Relaxed crystal structures

GaZr7N8 (Fm-3m), relaxed in r2SCAN:
{"group": "Fm-3m", "cell": {"a": 9.109}, "sites": [["Ga", "4a", 0, 0, 0], ["Zr", "4b", 0.5, 0.5, 0.5], ["Zr", "24d", 0, 0.25, 0.25], ["N", "8c", 0.25, 0.25, 0.25], ["N", "24e", 0.2391, 0, 0]]}

GaTi7N8 (Fm-3m), relaxed in r2SCAN:
{"group": "Fm-3m", "cell": {"a": 8.471}, "sites": [["Ga", "4a", 0, 0, 0], ["Ti", "4b", 0.5, 0.5, 0.5], ["Ti", "24d", 0, 0.25, 0.25], ["N", "8c", 0.25, 0.25, 0.25], ["N", "24e", 0.2463, 0, 0]]}

InTi7N8 (Fm-3m), relaxed in r2SCAN:
{"group": "Fm-3m", "cell": {"a": 8.589}, "sites": [["In", "4a", 0, 0, 0], ["Ti", "4b", 0.5, 0.5, 0.5], ["Ti", "24d", 0, 0.25, 0.25], ["N", "8c", 0.25, 0.25, 0.25], ["N", "24e", 0.2561, 0, 0]]}

AlZr7N8 (Fm-3m), relaxed in r2SCAN:
{"group": "Fm-3m", "cell": {"a": 9.071}, "sites": [["Al", "4a", 0, 0, 0], ["Zr", "4b", 0.5, 0.5, 0.5], ["Zr", "24d", 0, 0.25, 0.25], ["N", "8c", 0.25, 0.25, 0.25], ["N", "24e", 0.2342, 0, 0]]}

InZr7N8 (Fm-3m), relaxed in r2SCAN:
{"group": "Fm-3m", "cell": {"a": 9.196}, "sites": [["In", "4a", 0, 0, 0], ["Zr", "4b", 0.5, 0.5, 0.5], ["Zr", "24d", 0, 0.25, 0.25], ["N", "8c", 0.25, 0.25, 0.25], ["N", "24e", 0.2489, 0, 0]]}
